Relaxed structures: MgSe/InAs on InAs0.75P0.25(110)

Each layer is strained to the substrate's lattice, and an alloy is one quasirandom cell.

Bulk InAs, strained in its (110) plane (InAs), relaxed in r2SCAN+rVV10:
{"group": "Imm2", "cell": {"a": 4.268, "b": 4.33, "c": 6.036}, "sites": [["As", "2b", 0, 0.5, 0.2487], ["In", "2a", 0, 0, 0.0013]]}

A superlattice of the two layers (8 As, 8 In, 8 Mg and 8 Se atoms), relaxed in r2SCAN:
32
Lattice="4.2681 0 0 0 6.036 0 0 0 33.8446" pbc="T T T"
Se 2.134 4.502 1.07
Mg 0 5.98 1.056
Se 0 1.465 3.134
Mg 2.134 2.923 3.114
Se 2.134 4.484 5.165
Mg 0 5.953 5.185
Se 0 1.469 7.239
Mg 2.134 2.94 7.228
Se 2.134 4.487 9.285
Mg 0 5.958 9.296
Mg 2.134 2.935 11.339
Se 0 1.466 11.358
Se 2.134 4.483 13.39
Mg 0 5.941 13.41
Se 0 1.484 15.454
Mg 2.134 2.962 15.467
As 2.134 4.521 17.528
In 0 6.013 17.704
In 2.134 3.126 19.747
As 0 1.591 19.768
In 0 0.086 21.93
As 2.134 4.593 21.933
As 0 1.576 24.1
In 2.134 3.101 24.101
In 0 0.083 26.268
As 2.134 4.594 26.269
As 0 1.575 28.436
In 2.134 3.104 28.438
In 0 0.108 30.621
As 2.134 4.609 30.6
In 2.134 2.995 32.664
As 0 1.503 32.841
